Relaxed structures from a DFT study of Mn on Ge's site in Ge (Fd-3m)

They can include metastable forms and reference structures, such as a clean host or a free molecule. Learned potentials proposed many of the starting structures, and made any amorphous part.

A periodic cell (Ge215Mn, net moment 3 μB), relaxed in HSE06:
216
Lattice="-16.9712 0.0001 0 -0.0001 16.9732 0 0 0 -16.9735" pbc="T T T"
Ge -16.264 0.708 -16.266
Ge -10.607 0.707 -16.266
Ge -4.95 0.707 -16.266
Ge -13.437 3.537 -16.265
Ge -7.778 3.537 -16.265
Ge -2.119 3.528 -16.275
Ge -16.266 6.367 -16.264
Ge -10.607 6.365 -16.266
Ge -4.95 6.365 -16.266
Ge -13.427 9.191 -16.275
Ge -7.787 9.196 -16.275
Ge -2.121 9.194 -16.262
Ge -16.264 12.022 -16.266
Ge -10.607 12.023 -16.266
Ge -4.948 12.021 -16.264
Ge -13.436 14.851 -16.265
Ge -7.777 14.85 -16.265
Ge -2.124 14.86 -16.275
Ge -12.022 2.123 -14.852
Ge -6.365 2.121 -14.852
Ge -0.707 2.122 -14.851
Ge -9.194 4.95 -14.852
Ge -3.537 4.937 -14.865
Ge -12.022 7.779 -14.851
Ge -6.378 7.779 -14.865
Ge -14.836 10.609 -14.865
Ge -9.192 10.608 -14.851
Ge -12.02 13.438 -14.852
Ge -0.706 13.451 -14.865
Ge -14.849 16.267 -14.852
Ge -9.192 16.265 -14.852
Ge -3.536 16.266 -14.851
Ge -14.852 4.953 -14.85
Ge -0.708 7.781 -14.844
Ge -3.534 10.607 -14.844
Ge -6.362 13.435 -14.85
Ge -13.436 0.708 -13.437
Ge -7.778 0.707 -13.437
Ge -2.121 0.707 -13.437
Ge -16.266 3.539 -13.435
Ge -10.607 3.536 -13.437
Ge -4.949 3.536 -13.437
Ge -13.438 6.367 -13.435
Ge -7.778 6.365 -13.437
Ge -2.136 6.357 -13.445
Ge -16.256 9.208 -13.445
Ge -10.607 9.194 -13.437
Ge -4.958 9.18 -13.445
Ge -13.436 12.022 -13.437
Ge -7.776 12.02 -13.435
Ge -2.107 12.03 -13.445
Ge -4.948 14.849 -13.435
Ge -16.264 14.852 -13.437
Ge -10.607 14.851 -13.437
Ge -14.851 2.122 -12.023
Ge -9.197 2.118 -12.025
Ge -3.535 2.122 -12.022
Ge -6.377 4.937 -12.024
Ge -12.022 4.951 -12.023
Ge -0.709 4.958 -12.022
Ge -14.858 7.781 -12.022
Ge -9.192 7.78 -12.022
Ge -3.554 7.761 -12.042
Ge -12.022 10.607 -12.022
Ge -6.356 10.607 -12.022
Ge -0.689 10.626 -12.042
Ge -9.192 13.436 -12.023
Ge -3.534 13.429 -12.022
Ge -14.837 13.45 -12.024
Ge -12.017 16.27 -12.025
Ge -6.363 16.266 -12.023
Ge -0.708 16.265 -12.022
Ge -16.264 0.707 -10.609
Ge -10.607 0.707 -10.608
Ge -4.949 0.707 -10.608
Ge -13.427 3.528 -10.611
Ge -7.787 3.528 -10.606
Ge -2.121 3.54 -10.608
Ge -16.257 6.358 -10.594
Ge -10.607 6.365 -10.608
Ge -4.957 6.358 -10.623
Ge -13.44 9.194 -10.608
Ge -7.774 9.194 -10.608
Mn -2.121 9.194 -10.609
Ge -16.257 12.03 -10.623
Ge -10.607 12.022 -10.609
Ge -4.957 12.03 -10.594
Ge -2.121 14.847 -10.608
Ge -13.427 14.86 -10.606
Ge -7.787 14.86 -10.611
Ge -12.017 2.118 -9.192
Ge -6.363 2.122 -9.194
Ge -0.708 2.122 -9.195
Ge -14.837 4.937 -9.193
Ge -9.192 4.951 -9.194
Ge -3.534 4.958 -9.195
Ge -12.022 7.78 -9.195
Ge -6.356 7.781 -9.195
Ge -0.689 7.761 -9.175
Ge -14.858 10.607 -9.195
Ge -9.192 10.607 -9.195
Ge -3.554 10.626 -9.175
Ge -12.022 13.436 -9.194
Ge -0.709 13.429 -9.195
Ge -6.377 13.45 -9.193
Ge -14.851 16.266 -9.194
Ge -9.197 16.27 -9.192
Ge -3.535 16.265 -9.195
Ge -13.436 0.707 -7.779
Ge -7.778 0.708 -7.779
Ge -2.121 0.707 -7.78
Ge -16.264 3.536 -7.78
Ge -10.607 3.536 -7.779
Ge -4.948 3.539 -7.782
Ge -13.436 6.365 -7.78
Ge -7.776 6.367 -7.782
Ge -2.107 6.357 -7.772
Ge -16.257 9.18 -7.772
Ge -10.607 9.194 -7.78
Ge -4.957 9.208 -7.772
Ge -13.438 12.02 -7.782
Ge -7.778 12.022 -7.78
Ge -2.136 12.03 -7.772
Ge -16.266 14.849 -7.782
Ge -10.607 14.851 -7.779
Ge -4.95 14.851 -7.78
Ge -14.849 2.121 -6.365
Ge -9.192 2.122 -6.365
Ge -3.536 2.122 -6.366
Ge -12.02 4.95 -6.365
Ge -0.706 4.937 -6.352
Ge -6.362 4.953 -6.367
Ge -14.836 7.779 -6.352
Ge -9.192 7.779 -6.366
Ge -3.534 7.781 -6.373
Ge -12.022 10.608 -6.366
Ge -6.378 10.609 -6.352
Ge -0.708 10.607 -6.373
Ge -14.852 13.435 -6.367
Ge -9.194 13.438 -6.365
Ge -3.537 13.451 -6.352
Ge -12.022 16.265 -6.365
Ge -6.365 16.267 -6.365
Ge -0.707 16.266 -6.366
Ge -16.264 0.707 -4.951
Ge -10.607 0.707 -4.951
Ge -4.95 0.708 -4.951
Ge -13.436 3.537 -4.952
Ge -7.777 3.537 -4.952
Ge -16.264 6.365 -4.951
Ge -10.607 6.365 -4.951
Ge -4.948 6.367 -4.953
Ge -2.121 9.194 -4.955
Ge -16.266 12.021 -4.953
Ge -10.607 12.023 -4.951
Ge -4.95 12.022 -4.951
Ge -13.437 14.85 -4.952
Ge -7.778 14.851 -4.952
Ge -2.124 3.528 -4.942
Ge -13.427 9.196 -4.942
Ge -7.787 9.191 -4.942
Ge -2.119 14.86 -4.942
Ge -12.021 2.122 -3.536
Ge -6.364 2.122 -3.537
Ge -0.705 2.118 -3.532
Ge -14.849 4.95 -3.535
Ge -9.192 4.95 -3.537
Ge -3.536 4.951 -3.536
Ge -12.017 7.777 -3.532
Ge -6.364 7.779 -3.536
Ge -0.708 7.78 -3.537
Ge -14.85 10.608 -3.536
Ge -9.197 10.61 -3.532
Ge -3.535 10.607 -3.537
Ge -12.022 13.437 -3.537
Ge -6.365 13.438 -3.535
Ge -0.707 13.436 -3.536
Ge -14.85 16.265 -3.537
Ge -9.193 16.266 -3.536
Ge -3.538 16.27 -3.532
Ge -13.436 0.707 -2.122
Ge -7.778 0.707 -2.122
Ge -2.121 0.707 -2.122
Ge -16.264 3.536 -2.121
Ge -10.607 3.537 -2.122
Ge -4.95 3.536 -2.122
Ge -13.436 6.365 -2.121
Ge -7.778 6.365 -2.122
Ge -2.121 6.365 -2.122
Ge -16.264 9.194 -2.122
Ge -10.607 9.194 -2.122
Ge -4.95 9.194 -2.122
Ge -13.436 12.023 -2.122
Ge -7.778 12.023 -2.121
Ge -2.121 12.022 -2.122
Ge -16.264 14.851 -2.122
Ge -10.607 14.851 -2.122
Ge -4.95 14.851 -2.121
Ge -14.85 2.123 -0.706
Ge -9.193 2.122 -0.707
Ge -3.538 2.118 -0.711
Ge -6.365 4.95 -0.708
Ge -12.022 4.95 -0.706
Ge -0.707 4.951 -0.707
Ge -14.85 7.779 -0.707
Ge -9.197 7.777 -0.711
Ge -3.535 7.78 -0.707
Ge -12.017 10.611 -0.711
Ge -6.364 10.608 -0.707
Ge -0.708 10.607 -0.707
Ge -14.849 13.438 -0.709
Ge -9.192 13.437 -0.706
Ge -3.536 13.436 -0.707
Ge -12.021 16.266 -0.707
Ge -6.364 16.265 -0.706
Ge -0.705 16.27 -0.711

A periodic cell (Ge215Mn, charge -2, net moment 5 μB), relaxed in HSE06:
216
Lattice="-16.9712 0.0001 0 -0.0001 16.9732 0 0 0 -16.9735" pbc="T T T"
Ge -16.266 0.702 -16.268
Ge -10.6 0.714 -16.265
Ge -4.948 0.705 -16.265
Ge -13.438 3.539 -16.265
Ge -7.786 3.529 -16.265
Ge -2.12 3.542 -16.268
Ge -4.968 6.348 -16.276
Ge -16.268 6.391 -16.269
Ge -10.61 6.367 -16.265
Ge -13.462 9.197 -16.269
Ge -7.773 9.196 -16.268
Ge -2.125 9.19 -16.262
Ge -16.26 12.027 -16.262
Ge -10.613 12.021 -16.268
Ge -4.924 12.019 -16.269
Ge -7.776 14.85 -16.265
Ge -2.118 14.826 -16.269
Ge -13.418 14.869 -16.276
Ge -12.023 2.123 -14.851
Ge -6.363 2.121 -14.851
Ge -0.707 2.122 -14.854
Ge -14.86 4.961 -14.861
Ge -9.194 4.952 -14.851
Ge -3.537 4.954 -14.85
Ge -12.032 7.789 -14.861
Ge -6.361 7.778 -14.85
Ge -9.193 10.608 -14.854
Ge -12.025 13.439 -14.85
Ge -6.354 13.427 -14.861
Ge -14.849 16.262 -14.85
Ge -9.192 16.264 -14.851
Ge -3.526 16.255 -14.861
Ge -0.748 7.774 -14.846
Ge -14.845 10.649 -14.846
Ge -3.541 10.567 -14.846
Ge -0.667 13.443 -14.846
Ge -16.268 9.197 -13.463
Ge -2.119 12.019 -13.463
Ge -13.437 0.707 -13.439
Ge -7.777 0.705 -13.438
Ge -2.122 0.705 -13.439
Ge -16.264 3.538 -13.439
Ge -10.609 3.538 -13.438
Ge -4.949 3.536 -13.439
Ge -2.112 6.348 -13.42
Ge -13.44 6.369 -13.441
Ge -7.778 6.366 -13.439
Ge -10.61 9.193 -13.439
Ge -4.968 9.204 -13.42
Ge -13.418 12.013 -13.42
Ge -7.776 12.023 -13.439
Ge -4.946 14.847 -13.441
Ge -16.274 14.869 -13.42
Ge -10.608 14.85 -13.439
Ge -14.85 2.123 -12.024
Ge -9.193 2.122 -12.024
Ge -3.536 2.121 -12.024
Ge -0.71 4.937 -12.009
Ge -12.025 4.954 -12.026
Ge -6.363 4.952 -12.024
Ge -14.86 7.789 -12.033
Ge -9.194 7.779 -12.024
Ge -3.537 7.778 -12.026
Ge -12.008 10.611 -12.009
Ge -6.378 10.606 -12.009
Ge -0.707 10.608 -12.037
Ge -14.849 13.439 -12.026
Ge -9.192 13.437 -12.024
Ge -3.526 13.427 -12.033
Ge -12.023 16.265 -12.024
Ge -6.361 16.263 -12.026
Ge -0.705 16.28 -12.009
Ge -16.263 0.714 -10.601
Ge -10.608 0.706 -10.609
Ge -4.95 0.705 -10.61
Ge -13.436 3.538 -10.61
Ge -7.778 3.537 -10.609
Ge -2.123 3.529 -10.601
Ge -16.264 6.367 -10.61
Ge -10.609 6.365 -10.61
Ge -4.949 6.366 -10.608
Ge -13.438 9.193 -10.611
Ge -7.786 9.193 -10.601
Ge -2.12 9.196 -10.614
Ge -16.266 12.021 -10.614
Ge -10.6 12.024 -10.601
Ge -4.948 12.023 -10.61
Ge -2.122 14.85 -10.611
Ge -13.437 14.85 -10.609
Ge -7.777 14.851 -10.61
Ge -12.023 2.122 -9.194
Ge -6.363 2.122 -9.194
Ge -0.707 2.122 -9.194
Ge -14.85 4.952 -9.195
Ge -9.193 4.952 -9.194
Ge -3.536 4.952 -9.193
Ge -12.023 7.779 -9.195
Ge -6.363 7.779 -9.193
Ge -0.708 7.781 -9.194
Ge -14.852 10.608 -9.194
Ge -9.193 10.608 -9.194
Ge -3.534 10.608 -9.194
Ge -12.023 13.437 -9.193
Ge -6.363 13.437 -9.195
Ge -0.708 13.435 -9.194
Ge -14.85 16.264 -9.193
Ge -9.193 16.265 -9.194
Ge -3.536 16.264 -9.195
Ge -13.436 0.706 -7.778
Ge -7.778 0.706 -7.779
Ge -2.123 0.714 -7.787
Ge -16.263 3.529 -7.786
Ge -10.608 3.537 -7.779
Ge -4.95 3.538 -7.778
Ge -13.437 6.367 -7.779
Ge -7.777 6.365 -7.778
Ge -2.122 6.367 -7.777
Ge -16.266 9.196 -7.774
Ge -10.6 9.193 -7.787
Ge -4.948 9.193 -7.777
Ge -13.438 12.023 -7.777
Ge -7.786 12.024 -7.786
Ge -2.12 12.021 -7.774
Ge -16.264 14.85 -7.777
Ge -10.609 14.851 -7.778
Ge -4.949 14.85 -7.779
Ge -14.85 2.121 -6.363
Ge -9.193 2.122 -6.364
Ge -3.536 2.123 -6.363
Ge -0.705 4.937 -6.379
Ge -12.023 4.952 -6.364
Ge -6.361 4.954 -6.361
Ge -14.849 7.778 -6.361
Ge -9.192 7.779 -6.363
Ge -3.526 7.789 -6.354
Ge -12.008 10.606 -6.379
Ge -6.378 10.611 -6.379
Ge -0.707 10.608 -6.351
Ge -14.86 13.427 -6.354
Ge -9.194 13.437 -6.363
Ge -3.537 13.438 -6.361
Ge -12.025 16.263 -6.361
Ge -6.363 16.265 -6.364
Ge -0.71 16.28 -6.379
Ge -16.274 6.348 -4.968
Ge -13.418 9.204 -4.968
Ge -4.968 12.013 -4.968
Ge -2.112 14.869 -4.968
Ge -16.264 0.705 -4.948
Ge -10.609 0.705 -4.95
Ge -4.949 0.707 -4.949
Ge -13.437 3.536 -4.949
Ge -7.777 3.538 -4.95
Ge -2.122 3.538 -4.949
Ge -10.608 6.367 -4.949
Ge -4.946 6.369 -4.946
Ge -7.776 9.193 -4.949
Ge -2.118 9.197 -4.924
Ge -16.268 12.019 -4.924
Ge -10.61 12.023 -4.948
Ge -13.44 14.847 -4.946
Ge -7.778 14.85 -4.949
Ge -12.023 2.121 -3.536
Ge -6.363 2.123 -3.536
Ge -0.707 2.122 -3.534
Ge -14.849 4.954 -3.537
Ge -9.192 4.952 -3.536
Ge -3.526 4.961 -3.526
Ge -12.025 7.778 -3.537
Ge -6.354 7.789 -3.526
Ge -0.667 7.774 -3.542
Ge -14.845 10.567 -3.541
Ge -9.193 10.608 -3.534
Ge -3.542 10.649 -3.542
Ge -12.032 13.427 -3.526
Ge -6.361 13.438 -3.537
Ge -0.748 13.443 -3.542
Ge -14.86 16.255 -3.526
Ge -9.194 16.264 -3.536
Ge -3.537 16.262 -3.537
Ge -13.438 0.705 -2.122
Ge -7.786 0.714 -2.122
Ge -2.12 0.702 -2.12
Ge -16.266 3.542 -2.12
Ge -10.6 3.529 -2.122
Ge -4.948 3.538 -2.122
Ge -13.418 6.348 -2.112
Ge -7.776 6.367 -2.122
Ge -2.118 6.391 -2.118
Ge -16.26 9.19 -2.126
Ge -10.613 9.196 -2.12
Ge -4.924 9.197 -2.118
Ge -13.462 12.019 -2.118
Ge -7.773 12.021 -2.12
Ge -2.126 12.027 -2.126
Ge -16.268 14.826 -2.118
Ge -10.61 14.85 -2.122
Ge -4.968 14.869 -2.112
Ge -14.852 2.122 -0.707
Ge -9.193 2.122 -0.707
Ge -3.534 2.122 -0.707
Ge -12.008 4.937 -0.709
Ge -6.378 4.937 -0.705
Ge -0.707 4.964 -0.707
Ge -14.845 7.774 -0.748
Ge -9.193 7.781 -0.707
Ge -3.541 7.774 -0.666
Ge -12.035 10.608 -0.707
Ge -6.351 10.608 -0.707
Mn -0.707 10.609 -0.707
Ge -14.845 13.443 -0.666
Ge -9.193 13.435 -0.707
Ge -3.542 13.443 -0.748
Ge -12.008 16.28 -0.705
Ge -6.379 16.28 -0.709
Ge -0.708 16.252 -0.707

A periodic cell (Ge215Mn, charge -1, net moment 4 μB), relaxed in HSE06:
216
Lattice="-16.9712 0.0001 0 -0.0001 16.9732 0 0 0 -16.9735" pbc="T T T"
Ge -16.264 0.707 -16.266
Ge -10.597 0.718 -16.263
Ge -4.95 0.709 -16.264
Ge -13.434 3.535 -16.264
Ge -7.788 3.527 -16.263
Ge -2.12 3.538 -16.266
Ge -4.985 6.33 -16.265
Ge -16.26 6.372 -16.267
Ge -10.605 6.365 -16.264
Ge -13.44 9.191 -16.267
Ge -7.777 9.195 -16.266
Ge -2.159 9.156 -16.312
Ge -10.607 12.023 -16.266
Ge -4.943 12.027 -16.267
Ge -16.224 12.062 -16.313
Ge -2.125 14.847 -16.268
Ge -13.4 14.887 -16.266
Ge -7.779 14.853 -16.264
Ge -0.706 2.122 -14.85
Ge -14.853 4.951 -14.853
Ge -12.021 7.784 -14.853
Ge -0.736 7.782 -14.873
Ge -14.852 10.637 -14.874
Ge -9.192 10.609 -14.85
Ge -3.532 10.58 -14.873
Ge -6.363 13.434 -14.853
Ge -0.678 13.434 -14.874
Ge -3.531 16.267 -14.853
Ge -12.021 2.122 -14.848
Ge -6.363 2.123 -14.848
Ge -3.538 4.949 -14.85
Ge -9.192 4.952 -14.848
Ge -6.366 7.777 -14.85
Ge -12.019 13.441 -14.85
Ge -14.847 16.269 -14.85
Ge -9.192 16.266 -14.848
Ge -16.272 9.203 -13.472
Ge -2.113 12.015 -13.473
Ge -13.436 0.709 -13.433
Ge -7.776 0.706 -13.435
Ge -2.121 0.709 -13.434
Ge -16.263 3.536 -13.434
Ge -10.608 3.539 -13.435
Ge -4.949 3.535 -13.433
Ge -13.438 6.369 -13.44
Ge -7.779 6.366 -13.433
Ge -2.115 6.358 -13.436
Ge -10.605 9.194 -13.434
Ge -4.956 9.201 -13.436
Ge -13.428 12.017 -13.437
Ge -7.779 12.024 -13.434
Ge -4.947 14.85 -13.44
Ge -16.27 14.859 -13.437
Ge -10.605 14.852 -13.433
Ge -14.849 2.122 -12.018
Ge -9.192 2.122 -12.023
Ge -3.535 2.123 -12.018
Ge -0.708 4.946 -12.018
Ge -12.024 4.954 -12.023
Ge -6.361 4.953 -12.021
Ge -14.861 7.792 -12.041
Ge -9.192 7.78 -12.018
Ge -3.532 7.783 -12.031
Ge -12.016 10.61 -12.018
Ge -6.368 10.608 -12.018
Ge -0.707 10.609 -12.039
Ge -14.852 13.435 -12.031
Ge -9.192 13.438 -12.018
Ge -3.524 13.426 -12.041
Ge -12.023 16.265 -12.021
Ge -6.361 16.264 -12.023
Ge -0.706 16.271 -12.018
Ge -16.263 0.708 -10.602
Ge -10.607 0.708 -10.608
Ge -4.948 0.705 -10.606
Ge -13.436 3.54 -10.606
Ge -7.777 3.537 -10.608
Ge -2.121 3.537 -10.602
Ge -16.265 6.373 -10.614
Ge -10.61 6.367 -10.606
Ge -4.945 6.37 -10.61
Ge -13.442 9.196 -10.614
Ge -7.778 9.194 -10.602
Ge -2.118 9.198 -10.615
Ge -16.267 12.02 -10.615
Ge -10.607 12.024 -10.602
Ge -4.942 12.022 -10.614
Ge -13.439 14.848 -10.61
Ge -2.12 14.845 -10.614
Ge -7.775 14.851 -10.606
Ge -12.022 2.122 -9.193
Ge -6.363 2.122 -9.193
Ge -0.706 2.122 -9.193
Ge -14.851 4.958 -9.196
Ge -9.192 4.952 -9.193
Ge -3.533 4.958 -9.19
Ge -12.027 7.782 -9.196
Ge -6.357 7.782 -9.19
Ge -0.706 7.785 -9.193
Ge -14.854 10.609 -9.193
Ge -9.192 10.609 -9.193
Ge -3.531 10.609 -9.193
Ge -12.027 13.436 -9.191
Ge -6.357 13.436 -9.196
Ge -0.707 13.433 -9.193
Ge -14.851 16.26 -9.191
Ge -9.192 16.266 -9.193
Ge -3.533 16.26 -9.196
Ge -13.436 0.705 -7.781
Ge -7.777 0.708 -7.779
Ge -2.121 0.708 -7.785
Ge -16.263 3.537 -7.784
Ge -10.607 3.537 -7.779
Ge -4.948 3.54 -7.78
Ge -13.439 6.37 -7.776
Ge -7.775 6.367 -7.78
Ge -2.119 6.373 -7.772
Ge -16.266 9.198 -7.772
Ge -10.606 9.194 -7.784
Ge -4.942 9.196 -7.772
Ge -13.442 12.022 -7.772
Ge -7.778 12.024 -7.784
Ge -2.118 12.02 -7.772
Ge -16.265 14.845 -7.772
Ge -4.945 14.848 -7.776
Ge -10.61 14.851 -7.781
Ge -14.849 2.123 -6.369
Ge -9.192 2.123 -6.364
Ge -3.535 2.122 -6.369
Ge -0.705 4.947 -6.368
Ge -12.023 4.954 -6.366
Ge -6.36 4.954 -6.364
Ge -14.852 7.783 -6.355
Ge -9.192 7.78 -6.369
Ge -12.016 10.608 -6.369
Ge -6.368 10.61 -6.369
Ge -9.192 13.438 -6.369
Ge -3.532 13.435 -6.355
Ge -12.024 16.264 -6.364
Ge -6.361 16.265 -6.366
Ge -0.708 16.272 -6.369
Ge -3.523 7.792 -6.346
Ge -0.706 10.609 -6.347
Ge -14.861 13.427 -6.346
Ge -16.263 0.709 -4.953
Ge -10.608 0.706 -4.952
Ge -4.949 0.71 -4.954
Ge -13.436 3.535 -4.954
Ge -7.776 3.539 -4.951
Ge -2.121 3.536 -4.953
Ge -10.605 6.367 -4.954
Ge -13.428 9.201 -4.95
Ge -7.779 9.194 -4.953
Ge -10.605 12.024 -4.953
Ge -7.779 14.852 -4.954
Ge -2.115 14.86 -4.95
Ge -16.269 6.36 -4.949
Ge -4.946 6.369 -4.947
Ge -2.112 9.203 -4.914
Ge -16.272 12.016 -4.914
Ge -4.956 12.017 -4.95
Ge -13.438 14.85 -4.947
Ge -12.021 2.123 -3.538
Ge -6.363 2.122 -3.538
Ge -0.706 2.122 -3.536
Ge -14.846 4.949 -3.537
Ge -9.192 4.952 -3.538
Ge -3.531 4.952 -3.534
Ge -12.019 7.777 -3.537
Ge -6.363 7.784 -3.534
Ge -0.677 7.784 -3.512
Ge -14.852 10.58 -3.514
Ge -9.192 10.609 -3.536
Ge -3.532 10.638 -3.513
Ge -12.021 13.434 -3.534
Ge -6.366 13.441 -3.537
Ge -0.736 13.436 -3.514
Ge -14.853 16.267 -3.534
Ge -9.192 16.266 -3.538
Ge -3.538 16.269 -3.537
Ge -13.434 0.71 -2.123
Ge -7.788 0.718 -2.124
Ge -2.12 0.707 -2.121
Ge -16.264 3.538 -2.12
Ge -10.596 3.527 -2.124
Ge -4.95 3.536 -2.123
Ge -13.399 6.33 -2.121
Ge -7.779 6.365 -2.123
Ge -2.124 6.372 -2.119
Ge -16.224 9.157 -2.073
Ge -10.607 9.195 -2.12
Ge -4.943 9.191 -2.119
Ge -13.44 12.027 -2.12
Ge -7.777 12.023 -2.12
Ge -2.158 12.063 -2.074
Ge -16.26 14.847 -2.12
Ge -10.605 14.853 -2.123
Ge -4.985 14.888 -2.121
Ge -14.849 2.122 -0.707
Ge -9.192 2.122 -0.707
Ge -3.535 2.122 -0.707
Ge -11.999 4.93 -0.704
Ge -6.385 4.93 -0.709
Ge -0.706 4.956 -0.707
Ge -14.806 7.737 -0.724
Ge -3.578 7.737 -0.688
Ge -9.192 7.78 -0.707
Ge -12.025 10.609 -0.707
Ge -6.359 10.609 -0.707
Mn -0.707 10.609 -0.707
Ge -9.192 13.438 -0.707
Ge -14.806 13.481 -0.689
Ge -3.578 13.481 -0.725
Ge -11.999 16.288 -0.709
Ge -6.385 16.289 -0.704
Ge -0.707 16.262 -0.707
